Relaxed structures from a DFT study of these cases:
- a regular Si-Si bond with added 2 H near the interface of SiO2 on Si(001) (model 2)
- a regular Si-Si bond near the interface of SiO2 on Si(001) (model 2)

They can include metastable forms and reference structures, such as a clean host or a free molecule. Learned potentials proposed many of the starting structures, and made any amorphous part.

A periodic cell (H8O84Si167, charge +2), relaxed in r2SCAN:
259
Lattice="12.1738 0 0 0 12.1738 0 0.0833 -0.0539 29.9199" pbc="T T T"
H 12.128 8.176 0.051
Si 9.07 6.957 0.213
Si 7.031 10.754 0.53
Si 4.102 5.251 0.662
O 7.853 7.943 0.657
Si 0.931 0.413 0.818
O 8.598 5.586 0.934
H 3.525 1.233 1.116
Si 10.061 3.013 1.085
O 3.856 6.801 1.053
Si 11.167 7.759 1.088
O 2.042 11.427 1.138
Si 4.91 1.764 1.215
Si 0.024 4.101 1.208
Si 10.908 11.648 1.258
Si 7.313 8.849 1.932
O 2.981 9.102 1.884
Si 6.146 0.057 2.204
Si 8.731 4.592 2.227
Si 1.131 2.34 2.293
Si 4.733 3.762 2.365
Si 3.536 7.652 2.408
Si 2.51 10.568 2.447
Si 9.918 1.155 2.479
Si 12.053 6.068 2.457
Si 10.993 9.658 2.46
Si 6.735 4.272 3.529
Si 5.585 8.001 3.498
Si 7.927 0.662 3.629
Si 9.03 9.189 3.613
Si 4.353 11.498 3.606
Si 2.954 3.006 3.674
Si 1.792 6.675 3.699
Si 10.272 5.457 3.816
Si 0.634 10.225 3.823
Si 11.645 1.815 3.87
Si 6.125 6.126 4.887
Si 3.674 1.163 4.968
Si 7.304 2.477 4.984
Si 2.388 4.837 5.045
Si 9.635 7.35 5.035
Si 4.935 9.714 5.007
Si 8.489 10.994 5.01
Si 0.046 12.108 5.122
Si 10.969 3.656 5.153
Si 1.218 8.429 5.161
Si 5.484 1.827 6.342
Si 4.288 5.478 6.3
Si 1.892 0.562 6.411
Si 9.108 3.031 6.419
Si 7.852 6.702 6.395
Si 11.496 7.886 6.424
Si 3.1 9.092 6.394
Si 6.701 10.359 6.395
Si 10.332 11.539 6.396
Si 0.614 4.268 6.48
Si 6.092 0.009 7.731
Si 4.878 3.656 7.706
Si 3.675 7.269 7.736
Si 9.735 1.19 7.755
Si 1.246 2.395 7.765
Si 8.496 4.871 7.755
Si 12.138 6.088 7.809
Si 7.275 8.529 7.758
Si 10.935 9.726 7.772
Si 2.48 10.916 7.765
Si 7.917 0.581 9.104
Si 11.58 1.773 9.113
Si 3.066 3.033 9.106
Si 6.684 4.244 9.114
Si 10.315 5.457 9.144
Si 1.829 6.712 9.113
Si 5.46 7.914 9.122
Si 9.104 9.119 9.114
Si 0.619 10.329 9.105
Si 4.288 11.566 9.112
Si 2.44 4.87 10.445
Si 3.66 1.196 10.481
Si 7.284 2.386 10.458
Si 10.939 3.596 10.456
Si 6.093 6.094 10.462
Si 9.723 7.315 10.475
Si 1.224 8.532 10.499
Si 4.864 9.751 10.483
Si 8.522 10.941 10.484
Si 12.192 12.126 10.505
Si 9.113 2.954 11.807
Si 0.602 4.238 11.776
Si 4.271 5.477 11.806
Si 7.908 6.724 11.832
Si 11.538 7.937 11.841
Si 6.688 10.366 11.834
Si 1.855 0.56 11.869
Si 5.478 1.778 11.853
Si 3.04 9.185 11.864
Si 10.357 11.501 11.865
Si 1.239 2.431 13.135
Si 8.495 4.826 13.079
Si 12.137 6.069 13.104
Si 3.684 7.327 13.134
Si 9.713 1.133 13.207
Si 4.88 3.64 13.155
Si 7.346 8.588 13.199
Si 10.982 9.717 13.318
Si 2.426 10.943 13.348
Si 6.025 12.118 13.258
Si 10.292 5.389 14.435
Si 1.8 6.736 14.376
Si 11.593 1.79 14.457
Si 3.07 3.023 14.495
Si 6.736 4.222 14.496
Si 5.517 7.981 14.508
Si 7.865 0.513 14.582
Si 9.11 9.182 14.691
Si 0.588 10.362 14.767
Si 4.261 11.507 14.752
Si 2.492 4.957 15.679
Si 6.152 6.119 15.742
Si 10.973 3.591 15.798
Si 9.561 7.144 15.791
Si 7.389 2.421 15.854
Si 12.142 0.149 16.037
Si 3.651 1.281 15.969
Si 1.194 8.375 15.958
Si 4.846 9.57 16.129
Si 8.498 11 16.16
O 7.901 6.543 16.541
Si 0.601 4.472 16.988
Si 4.132 6.02 17.044
Si 11.572 7.306 17.12
Si 5.545 1.996 17.192
Si 9.334 2.609 17.189
H 8.088 5.838 17.184
Si 10.095 0.27 17.282
Si 3.204 8.234 17.313
Si 1.789 0.902 17.361
Si 6.733 10.027 17.541
O 12.135 5.865 17.641
O 5.333 3.363 18.059
H 2.147 11.939 18.246
O 5.987 0.867 18.27
Si 1.466 2.982 18.539
O 11.315 8.112 18.516
O 9.084 3.472 18.609
Si 4.266 4.392 18.708
O 2.989 8.515 18.92
O 2.905 3.583 19.057
Si 5.972 11.645 19.059
O 9.762 10.12 19.276
Si 7.172 8.508 19.372
Si 10.403 11.639 19.448
O 6.301 7.146 19.542
O 8.859 7.779 19.567
Si 10.352 8.69 19.621
O 4.478 11.365 19.615
O 0.491 2.904 19.826
O 11.968 11.576 19.9
H 8.831 6.899 19.99
O 4.906 4.951 20.086
Si 8.885 3.25 20.216
O 6.996 11.74 20.311
O 7.858 2.032 20.448
Si 2.943 8.329 20.533
H 7.118 9.255 20.642
O 9.568 0.086 20.683
Si 5.386 6.361 20.69
O 2.257 0.006 20.768
O 10.294 2.89 20.899
O 8.261 4.575 20.945
O 4.102 7.285 21.008
O 1.464 7.863 20.987
O 11.036 8.648 21.04
Si 3.603 11.286 20.979
Si 8.051 0.541 21.052
Si 11.868 2.72 21.212
O 3.228 9.741 21.234
Si 0.694 12.048 21.191
O 0.079 1.252 21.761
O 11.701 6.344 21.83
Si 0.076 7.861 21.815
O 6.34 6.009 21.948
O 4.505 11.772 22.208
O 0.083 3.806 22.317
Si 7.372 4.797 22.329
O 0.659 10.919 22.314
H 7.867 0.48 22.5
O 6.644 3.41 22.739
Si 12.019 5.248 22.982
O 0.148 8.595 23.253
O 8.304 5.249 23.565
Si 12.235 10.186 23.614
O 4.983 1.593 23.73
O 1.185 5.764 23.69
Si 4.591 0.033 23.765
O 10.718 10.72 23.794
Si 6.14 2.641 24.095
O 10.846 5.297 24.065
O 3.143 11.941 24.431
Si 9.445 4.787 24.641
O 5.716 11.394 24.57
O 9.547 3.172 24.712
O 8.207 10.656 24.748
O 7.347 1.834 24.821
O 5.64 6.357 24.948
O 6.337 8.883 24.936
O 0.979 10.506 24.904
O 3.268 5.227 24.987
Si 9.729 11.091 25.031
O 5.529 3.761 25.065
O 9.688 0.536 25.217
Si 1.685 5.401 25.18
Si 6.727 10.4 25.33
Si 8.85 1.907 25.442
Si 4.768 5.106 25.496
Si 2.409 10.995 25.516
O 1.001 3.975 25.584
Si 6.066 7.61 25.879
O 3.341 9.725 25.875
O 9.202 5.453 26.087
O 1.297 6.624 26.17
O 10.3 10.172 26.225
O 2.943 2.486 26.526
O 7.397 7.26 26.724
O 0.475 1.555 26.799
Si 1.4 2.91 26.752
O 4.867 7.91 26.917
O 2.176 11.765 26.911
O 8.782 2.231 27.016
O 6.661 10.56 26.955
O 4.741 5.164 27.109
H 3.635 2.609 27.186
Si 8.281 6.032 27.289
Si 3.744 9 27.28
O 12.025 8.501 27.476
Si 1.101 7.431 27.569
Si 11.135 9.871 27.569
Si 0.908 0.237 27.673
O 7.308 4.821 27.767
O 12.013 11.211 27.832
O 2.433 8.299 27.909
O 5.436 2.921 28.075
O 1.153 3.692 28.127
Si 5.773 4.513 28.155
O 5.498 0.3 28.258
O 4.427 10.051 28.317
Si 5.835 10.876 28.347
O 9.289 0.148 28.485
Si 8.881 1.717 28.532
O 9.164 6.595 28.526
O 0.926 6.277 28.709
O 10.017 9.784 28.763
Si 5.865 1.677 29.038
O 1.26 0.756 29.169
O 7.46 1.815 29.289
Si 1.314 4.787 29.283
O 9.882 2.645 29.396
O 5.49 5.13 29.611
Si 9.398 11.093 29.578
O 2.882 4.719 29.745

A periodic cell (H8O84Si167, charge +2), relaxed in r2SCAN:
259
Lattice="12.1738 0 0 0 12.1738 0 0.0833 -0.0539 29.9199" pbc="T T T"
H 12.121 8.177 0.05
Si 9.065 6.952 0.213
Si 7.034 10.754 0.543
Si 4.103 5.25 0.66
O 7.849 7.941 0.658
Si 0.931 0.417 0.822
O 8.595 5.581 0.935
H 3.521 1.232 1.119
Si 10.063 3.015 1.093
O 3.859 6.801 1.05
Si 11.163 7.756 1.088
O 2.041 11.427 1.135
Si 4.905 1.762 1.217
Si 0.027 4.098 1.209
Si 10.909 11.65 1.262
Si 7.315 8.844 1.938
O 2.984 9.101 1.88
Si 6.146 0.059 2.21
Si 8.732 4.592 2.232
Si 1.133 2.34 2.299
Si 4.735 3.762 2.365
Si 3.538 7.651 2.406
Si 2.511 10.566 2.445
Si 9.919 1.155 2.484
Si 12.055 6.067 2.457
Si 10.993 9.656 2.461
Si 6.736 4.269 3.532
Si 5.586 7.998 3.5
Si 7.928 0.661 3.634
Si 9.032 9.185 3.617
Si 4.352 11.495 3.609
Si 2.958 3.005 3.677
Si 1.796 6.674 3.698
Si 10.276 5.455 3.818
Si 0.636 10.221 3.822
Si 11.648 1.813 3.875
Si 6.128 6.123 4.891
Si 3.677 1.16 4.971
Si 7.306 2.475 4.989
Si 2.391 4.837 5.048
Si 9.639 7.346 5.04
Si 4.936 9.71 5.009
Si 8.491 10.99 5.012
Si 0.049 12.104 5.124
Si 10.972 3.654 5.158
Si 1.221 8.427 5.162
Si 5.486 1.823 6.347
Si 4.291 5.474 6.304
Si 1.895 0.557 6.413
Si 9.111 3.028 6.422
Si 7.856 6.696 6.398
Si 11.501 7.881 6.427
Si 3.103 9.088 6.398
Si 6.703 10.353 6.398
Si 10.335 11.534 6.397
Si 0.619 4.264 6.484
Si 6.095 0.004 7.733
Si 4.88 3.652 7.712
Si 3.679 7.264 7.741
Si 9.739 1.185 7.756
Si 1.252 2.39 7.768
Si 8.499 4.866 7.76
Si 12.142 6.082 7.814
Si 7.278 8.523 7.761
Si 10.938 9.721 7.774
Si 2.483 10.912 7.77
Si 7.921 0.573 9.105
Si 11.585 1.767 9.113
Si 3.069 3.026 9.114
Si 6.688 4.239 9.12
Si 10.318 5.449 9.149
Si 1.833 6.703 9.117
Si 5.465 7.907 9.127
Si 9.109 9.109 9.116
Si 0.621 10.322 9.108
Si 4.293 11.562 9.117
Si 3.672 1.191 10.493
Si 7.288 2.377 10.461
Si 10.944 3.586 10.46
Si 2.44 4.861 10.453
Si 6.097 6.087 10.469
Si 9.726 7.306 10.481
Si 1.227 8.524 10.5
Si 4.869 9.747 10.486
Si 8.527 10.933 10.482
Si 12.196 12.122 10.505
Si 9.115 2.946 11.809
Si 0.6 4.233 11.786
Si 4.274 5.465 11.81
Si 7.912 6.714 11.841
Si 11.545 7.922 11.844
Si 6.698 10.355 11.836
Si 1.859 0.553 11.87
Si 5.49 1.78 11.869
Si 3.046 9.171 11.862
Si 10.362 11.488 11.862
Si 1.252 2.425 13.137
Si 8.498 4.811 13.085
Si 12.125 6.056 13.125
Si 3.687 7.317 13.133
Si 9.72 1.118 13.205
Si 4.903 3.645 13.176
Si 7.34 8.581 13.208
Si 10.985 9.706 13.312
Si 2.43 10.929 13.342
Si 6.038 12.106 13.265
Si 11.599 1.777 14.448
Si 1.805 6.715 14.374
Si 3.082 3.021 14.499
Si 6.742 4.263 14.525
Si 10.271 5.404 14.457
Si 5.519 7.924 14.507
Si 7.87 0.533 14.6
Si 9.138 9.127 14.682
Si 4.264 11.494 14.745
Si 0.598 10.325 14.761
Si 2.54 4.96 15.691
Si 10.978 3.582 15.775
Si 6.351 6.181 15.833
Si 7.386 2.447 15.864
Si 9.389 7.083 15.855
Si 12.172 0.127 16.013
Si 3.665 1.268 15.964
Si 1.166 8.332 15.965
Si 4.808 9.53 16.087
Si 8.496 10.953 16.132
O 7.867 6.647 16.489
Si 0.615 4.456 16.948
Si 4.215 6.001 17.042
Si 11.496 7.239 17.068
Si 10.111 0.296 17.236
Si 5.551 1.984 17.203
Si 9.336 2.634 17.188
Si 3.194 8.182 17.311
Si 1.804 0.888 17.356
Si 6.687 9.983 17.508
O 12.111 5.825 17.61
O 5.291 3.299 18.128
O 6.047 0.832 18.241
H 9.371 10.166 18.267
H 2.149 11.928 18.251
Si 1.446 2.971 18.511
O 11.317 8.025 18.523
O 9.13 3.408 18.652
Si 4.238 4.377 18.721
O 2.993 8.502 18.921
Si 5.992 11.617 19.033
O 2.857 3.592 19.074
O 9.819 10.094 19.157
Si 7.086 8.468 19.338
Si 10.504 11.785 19.436
O 6.247 7.106 19.545
O 8.84 7.767 19.559
Si 10.354 8.573 19.614
O 4.505 11.383 19.623
H 8.811 6.807 19.739
O 0.422 2.863 19.768
O 12.027 11.614 19.926
O 4.851 4.919 20.123
Si 8.89 3.209 20.246
O 7.048 11.675 20.269
O 7.88 1.973 20.478
Si 2.938 8.334 20.531
H 7.089 9.218 20.608
O 9.59 0 20.693
Si 5.342 6.329 20.708
O 2.309 0.032 20.808
O 10.284 2.842 20.967
O 8.252 4.535 20.955
O 4.069 7.271 21.032
O 1.439 7.922 20.99
O 11.021 8.749 21.021
Si 3.645 11.288 20.992
Si 8.063 0.477 21.057
Si 11.878 2.743 21.2
O 3.246 9.746 21.224
Si 0.754 12.092 21.235
O 0.134 1.297 21.789
O 11.656 6.424 21.828
Si 12.232 7.929 21.82
O 6.32 5.987 21.95
O 0.115 3.889 22.233
O 4.556 11.743 22.226
Si 7.354 4.778 22.329
O 0.678 10.955 22.342
H 7.878 0.376 22.501
O 6.631 3.389 22.736
Si 12.001 5.298 22.952
O 0.114 8.645 23.26
O 8.274 5.239 23.57
Si 12.228 10.233 23.639
O 4.968 1.589 23.737
O 1.152 5.814 23.686
Si 4.599 0.025 23.782
O 10.714 10.775 23.799
O 10.819 5.285 24.021
Si 6.121 2.642 24.1
O 3.14 11.927 24.421
Si 9.429 4.786 24.635
O 5.718 11.409 24.613
O 9.534 3.173 24.719
O 7.328 1.843 24.835
O 8.206 10.653 24.758
O 6.325 8.89 24.939
O 0.971 10.527 24.932
O 5.502 3.772 25.049
O 3.246 5.251 24.968
O 5.622 6.365 24.95
Si 9.72 11.107 25.047
O 9.666 0.547 25.242
Si 1.663 5.424 25.169
Si 6.729 10.399 25.352
Si 8.829 1.919 25.46
Si 4.743 5.115 25.49
Si 2.411 11.007 25.532
O 0.982 3.993 25.563
Si 6.058 7.614 25.881
O 3.333 9.732 25.893
O 9.205 5.463 26.079
O 1.284 6.637 26.174
O 10.309 10.176 26.221
O 2.938 2.527 26.483
Si 1.392 2.931 26.733
O 7.398 7.266 26.712
O 0.474 1.57 26.796
O 4.865 7.913 26.926
O 2.188 11.796 26.916
O 8.765 2.249 27.031
O 6.673 10.544 26.976
O 4.715 5.159 27.102
H 3.619 2.585 27.163
Si 8.274 6.035 27.282
Si 3.743 9.003 27.296
O 12.027 8.512 27.482
Si 1.098 7.438 27.579
Si 11.139 9.883 27.572
Si 0.908 0.256 27.676
O 7.29 4.825 27.739
O 12.018 11.224 27.823
O 2.432 8.301 27.92
O 5.432 2.916 28.067
O 1.155 3.711 28.11
Si 5.758 4.511 28.142
O 5.51 0.298 28.259
O 4.429 10.054 28.329
Si 5.842 10.873 28.365
O 9.28 0.158 28.489
Si 8.874 1.726 28.545
O 9.151 6.59 28.525
O 0.923 6.282 28.715
O 10.017 9.798 28.76
Si 5.862 1.679 29.041
O 1.256 0.77 29.173
O 7.455 1.827 29.304
Si 1.313 4.79 29.282
O 9.881 2.651 29.402
O 5.486 5.128 29.6
Si 9.396 11.102 29.584
O 2.88 4.719 29.744

A periodic cell (H8O84Si167, charge +2), relaxed in HSE06:
259
Lattice="12.1738 0 0 0 12.1738 0 0.0833 -0.0539 29.9199" pbc="T T T"
H 12.124 8.174 0.086
Si 9.06 6.94 0.235
Si 7.016 10.734 0.562
Si 4.126 5.264 0.703
O 7.854 7.918 0.718
Si 0.96 0.381 0.796
O 8.622 5.566 0.963
Si 10.061 2.999 1.106
O 3.944 6.814 1.119
Si 11.163 7.746 1.116
H 3.538 1.226 1.219
Si 0.02 4.09 1.244
O 2.07 11.422 1.185
Si 4.928 1.754 1.263
Si 10.926 11.626 1.262
O 3.017 9.106 1.937
Si 7.327 8.846 1.976
Si 6.172 0.05 2.241
Si 1.152 2.324 2.284
Si 8.755 4.586 2.262
Si 4.762 3.763 2.394
Si 9.95 1.137 2.494
Si 12.067 6.066 2.486
Si 3.575 7.66 2.458
Si 11.016 9.651 2.488
Si 2.538 10.569 2.491
Si 6.759 4.279 3.562
Si 5.615 8.02 3.556
Si 9.054 9.2 3.644
Si 4.38 11.506 3.646
Si 7.959 0.663 3.653
Si 2.971 3.006 3.684
Si 1.814 6.679 3.723
Si 10.294 5.461 3.846
Si 11.678 1.809 3.876
Si 0.656 10.224 3.853
Si 6.16 6.137 4.923
Si 3.703 1.178 4.994
Si 7.338 2.483 5.005
Si 8.521 11.005 5.04
Si 2.418 4.84 5.063
Si 9.666 7.361 5.061
Si 4.97 9.735 5.056
Si 0.076 12.113 5.146
Si 11.006 3.655 5.164
Si 1.252 8.435 5.19
Si 4.318 5.492 6.322
Si 1.922 0.575 6.434
Si 5.518 1.844 6.365
Si 9.145 3.042 6.434
Si 7.889 6.72 6.424
Si 11.528 7.899 6.448
Si 3.132 9.108 6.428
Si 6.74 10.385 6.436
Si 10.364 11.553 6.421
Si 0.644 4.279 6.497
Si 4.921 3.679 7.727
Si 6.134 0.041 7.767
Si 9.769 1.209 7.776
Si 1.279 2.412 7.785
Si 8.541 4.887 7.77
Si 12.177 6.102 7.827
Si 3.716 7.285 7.763
Si 7.316 8.55 7.786
Si 10.972 9.743 7.795
Si 2.518 10.938 7.796
Si 7.961 0.618 9.143
Si 11.609 1.795 9.131
Si 3.104 3.055 9.114
Si 6.733 4.272 9.133
Si 1.865 6.734 9.131
Si 5.505 7.936 9.148
Si 9.142 9.148 9.141
Si 0.652 10.354 9.127
Si 4.331 11.595 9.141
Si 10.354 5.48 9.161
Si 0.051 -0.02 10.521
Si 3.709 1.238 10.499
Si 7.334 2.434 10.497
Si 10.979 3.625 10.473
Si 2.498 4.896 10.453
Si 6.152 6.119 10.487
Si 9.765 7.338 10.493
Si 1.262 8.558 10.516
Si 4.912 9.775 10.504
Si 8.564 10.973 10.513
Si 0.657 4.248 11.771
Si 4.329 5.498 11.816
Si 1.893 0.601 11.863
Si 5.522 1.835 11.88
Si 9.172 3.007 11.856
Si 7.963 6.77 11.869
Si 11.569 7.971 11.857
Si 3.081 9.211 11.869
Si 6.733 10.399 11.864
Si 10.396 11.537 11.896
Si 1.306 2.469 13.147
Si 0.048 6.104 13.092
Si 3.749 7.355 13.12
Si 9.762 1.178 13.243
Si 4.958 3.699 13.202
Si 8.516 4.887 13.155
Si 7.375 8.617 13.242
Si 6.056 -0.008 13.262
Si 11.02 9.744 13.348
Si 2.467 10.987 13.321
Si 10.475 5.199 14.371
Si 1.888 6.722 14.359
Si 11.671 1.816 14.47
Si 3.134 3.058 14.511
Si 5.54 7.99 14.525
Si 7.888 0.579 14.583
Si 6.777 4.309 14.604
Si 9.126 9.31 14.73
Si 0.643 10.412 14.744
Si 4.275 11.558 14.733
H 10.142 6.386 15.564
Si 2.587 4.988 15.707
Si 7.428 2.456 15.884
Si 11.069 3.568 15.904
Si 6.307 6.243 15.87
Si 1.335 8.424 15.858
Si 12.187 0.163 16.033
Si 3.686 1.313 15.982
Si 4.857 9.637 16.071
Si 9.208 7.489 16.233
Si 8.457 11.082 16.174
O 7.812 6.762 16.588
Si 0.71 4.512 17.038
Si 4.222 6.061 17.06
Si 10.119 0.298 17.223
Si 5.581 2.022 17.222
Si 9.361 2.601 17.228
Si 3.299 8.264 17.287
Si 1.821 0.914 17.372
Si 12.12 7.498 17.462
Si 6.663 10.079 17.51
O 10.315 7.679 17.631
O 0.14 5.925 17.727
O 5.392 3.446 17.983
H 2.22 11.953 18.237
O 5.947 0.959 18.384
Si 1.515 2.976 18.578
O 9.143 3.338 18.686
Si 4.309 4.406 18.701
H 0.251 8.276 18.662
O 10.336 9.991 18.808
O 3.036 8.518 18.888
O 2.989 3.526 18.999
Si 5.967 11.67 19.049
Si 10.051 8.483 19.206
Si 6.965 8.51 19.347
Si 10.597 11.539 19.278
O 6.123 7.118 19.448
O 8.542 8.099 19.471
O 4.501 11.329 19.634
O 12.138 11.731 19.745
O 0.61 2.948 19.909
O 4.875 4.897 20.12
Si 8.964 3.131 20.294
O 7.04 11.646 20.256
O 10.989 8.068 20.402
O 8.077 1.815 20.541
Si 2.936 8.286 20.5
O 9.644 11.853 20.542
H 6.591 9.272 20.553
Si 5.356 6.331 20.673
O 2.343 -0.009 20.845
O 1.43 7.818 20.849
O 10.408 2.869 20.945
Si 8.208 0.281 21.017
O 8.245 4.385 21.011
O 4.042 7.219 21.023
Si 3.655 11.222 21.008
Si 0.758 12.054 21.139
O 3.207 9.69 21.221
Si 11.968 2.708 21.28
Si 12.132 7.683 21.505
O 11.788 6.139 21.738
O 0.161 1.224 21.78
O 6.351 5.974 21.896
O 0.536 10.85 22.146
O 4.59 11.653 22.233
Si 7.324 4.727 22.321
H 8.087 0.127 22.464
O 0.166 3.713 22.461
O 6.522 3.38 22.74
O 11.97 8.551 22.859
Si 12.022 5.189 23.015
Si 12.114 10.079 23.416
O 8.216 5.162 23.596
O 4.935 1.516 23.768
O 1.12 5.779 23.782
O 10.662 10.697 23.763
Si 4.578 12.121 23.784
O 10.771 5.28 24.005
Si 6.071 2.602 24.099
O 3.098 11.799 24.351
Si 9.399 4.761 24.64
O 0.97 10.241 24.659
O 5.683 11.356 24.657
O 7.318 1.84 24.812
O 9.539 3.152 24.76
O 8.182 10.605 24.791
O 5.587 6.326 24.971
O 6.305 8.847 24.985
Si 9.704 11.063 25.023
O 5.443 3.709 25.076
O 3.213 5.201 25.054
O 9.641 0.507 25.204
Si 1.637 5.397 25.252
Si 8.815 1.883 25.448
Si 6.708 10.357 25.381
Si 2.303 10.846 25.384
Si 4.726 5.071 25.516
O 0.955 3.979 25.679
Si 6.018 7.569 25.911
O 3.254 9.638 25.875
O 9.176 5.45 26.086
O 1.265 6.627 26.233
O 10.314 10.161 26.212
O 2.869 2.363 26.567
O 1.96 11.67 26.72
Si 1.362 2.887 26.814
O 7.344 7.212 26.759
O 0.396 1.565 26.879
O 4.82 7.881 26.947
O 8.745 2.176 27.031
O 6.658 10.523 27.006
H 3.602 2.599 27.142
O 4.734 5.127 27.129
Si 8.258 6.002 27.303
Si 3.696 8.973 27.293
O 11.995 8.5 27.527
Si 1.067 7.43 27.626
Si 11.087 9.859 27.589
Si 0.848 0.193 27.651
O 7.3 4.779 27.784
O 11.929 11.208 27.899
O 2.4 8.29 27.97
O 5.409 2.894 28.111
O 1.217 3.674 28.2
Si 5.765 4.481 28.173
O 5.482 0.273 28.304
O 4.388 10.048 28.3
Si 5.806 10.848 28.373
O 9.268 0.141 28.54
O 9.127 6.575 28.549
Si 8.856 1.704 28.557
O 0.889 6.267 28.756
O 9.952 9.766 28.764
O 1.327 0.647 29.137
Si 5.846 1.654 29.068
O 7.437 1.803 29.314
Si 1.313 4.793 29.336
O 9.85 2.64 29.423
O 5.484 5.11 29.623
Si 9.376 11.074 29.607
O 2.864 4.779 29.84
